Relaxed crystal structures

BaCe2ZnS5 (I4/mcm), relaxed in r2SCAN:
{"group": "I4/mcm", "cell": {"a": 7.925, "c": 13.652}, "sites": [["Ba", "4a", 0, 0, 0.25], ["Ce", "8h", 0.1625, 0.6625, 0], ["Zn", "4b", 0, 0.5, 0.25], ["S", "4c", 0, 0, 0], ["S", "16l", 0.15, 0.65, 0.3643]]}

Ba3InS4Cl (I4/mcm), relaxed in r2SCAN:
{"group": "I4/mcm", "cell": {"a": 8.406, "c": 14.498}, "sites": [["Ba", "4a", 0, 0, 0.25], ["Ba", "8h", 0.1544, 0.6544, 0], ["In", "4b", 0, 0.5, 0.25], ["Cl", "4c", 0, 0, 0], ["S", "16l", 0.1583, 0.6583, 0.3576]]}

Ba3ScS4Cl (I4/mcm), relaxed in r2SCAN:
{"group": "I4/mcm", "cell": {"a": 8.419, "c": 14.47}, "sites": [["Ba", "4a", 0, 0, 0.25], ["Ba", "8h", 0.1545, 0.6545, 0], ["Sc", "4b", 0, 0.5, 0.25], ["Cl", "4c", 0, 0, 0], ["S", "16l", 0.1561, 0.6561, 0.3561]]}

Cs3BaF5 (I4/mcm), relaxed in r2SCAN:
{"group": "I4/mcm", "cell": {"a": 7.84, "c": 14.913}, "sites": [["Cs", "4a", 0, 0, 0.25], ["Cs", "8h", 0.1744, 0.6744, 0], ["Ba", "4b", 0, 0.5, 0.25], ["F", "4c", 0, 0, 0], ["F", "16l", 0.1773, 0.6773, 0.3458]]}

Cs3BaClF4 (I4/mcm), relaxed in r2SCAN:
{"group": "I4/mcm", "cell": {"a": 8.674, "c": 13.986}, "sites": [["Cs", "4a", 0, 0, 0.25], ["Cs", "8h", 0.1666, 0.6666, 0], ["Ba", "4b", 0, 0.5, 0.25], ["Cl", "4c", 0, 0, 0], ["F", "16l", 0.1578, 0.6578, 0.3551]]}

Ba3AlO4Cl (I4/mcm), relaxed in r2SCAN:
{"group": "I4/mcm", "cell": {"a": 7.61, "c": 11.772}, "sites": [["Ba", "4a", 0, 0, 0.25], ["Ba", "8h", 0.1539, 0.6539, 0], ["Al", "4b", 0, 0.5, 0.25], ["Cl", "4c", 0, 0, 0], ["O", "16l", 0.1295, 0.6295, 0.3478]]}

Ba3LuS4Cl (I4/mcm), relaxed in r2SCAN:
{"group": "I4/mcm", "cell": {"a": 8.434, "c": 14.794}, "sites": [["Ba", "4a", 0, 0, 0.25], ["Ba", "8h", 0.1539, 0.6539, 0], ["Lu", "4b", 0, 0.5, 0.25], ["Cl", "4c", 0, 0, 0], ["S", "16l", 0.1607, 0.6607, 0.3582]]}

Ba3ScSe4F (I4/mcm), relaxed in r2SCAN:
{"group": "I4/mcm", "cell": {"a": 8.317, "c": 15.59}, "sites": [["Ba", "4a", 0, 0, 0.25], ["Ba", "8h", 0.1591, 0.6591, 0], ["Sc", "4b", 0, 0.5, 0.25], ["F", "4c", 0, 0, 0], ["Se", "16l", 0.1617, 0.6617, 0.3557]]}

RbLiBa2SCl4 (I4/mcm), relaxed in r2SCAN:
{"group": "I4/mcm", "cell": {"a": 8.582, "c": 14.162}, "sites": [["Rb", "4a", 0, 0, 0.25], ["Ba", "8h", 0.1703, 0.6703, 0], ["Li", "4b", 0, 0.5, 0.25], ["S", "4c", 0, 0, 0], ["Cl", "16l", 0.14, 0.64, 0.3578]]}

RaBa2ScS4Cl (I4/mcm), relaxed in r2SCAN:
{"group": "I4/mcm", "cell": {"a": 8.504, "c": 14.456}, "sites": [["Ra", "4a", 0, 0, 0.25], ["Ba", "8h", 0.1552, 0.6552, 0], ["Sc", "4b", 0, 0.5, 0.25], ["Cl", "4c", 0, 0, 0], ["S", "16l", 0.1539, 0.6539, 0.3573]]}

CsBa2ZrS4F (I4/mcm), relaxed in r2SCAN:
{"group": "I4/mcm", "cell": {"a": 8.585, "c": 14.48}, "sites": [["Cs", "4a", 0, 0, 0.25], ["Ba", "8h", 0.1643, 0.6643, 0], ["Zr", "4b", 0, 0.5, 0.25], ["F", "4c", 0, 0, 0], ["S", "16l", 0.1474, 0.6474, 0.3598]]}

RaBa2ScS4F (I4/mcm), relaxed in r2SCAN:
{"group": "I4/mcm", "cell": {"a": 8.219, "c": 14.766}, "sites": [["Ra", "4a", 0, 0, 0.25], ["Ba", "8h", 0.16, 0.66, 0], ["Sc", "4b", 0, 0.5, 0.25], ["F", "4c", 0, 0, 0], ["S", "16l", 0.1563, 0.6563, 0.3568]]}

Ba3GaS4Cl (I4/mcm), relaxed in r2SCAN:
{"group": "I4/mcm", "cell": {"a": 8.389, "c": 13.893}, "sites": [["Ba", "4a", 0, 0, 0.25], ["Ba", "8h", 0.1567, 0.6567, 0], ["Ga", "4b", 0, 0.5, 0.25], ["Cl", "4c", 0, 0, 0], ["S", "16l", 0.1497, 0.6497, 0.3525]]}
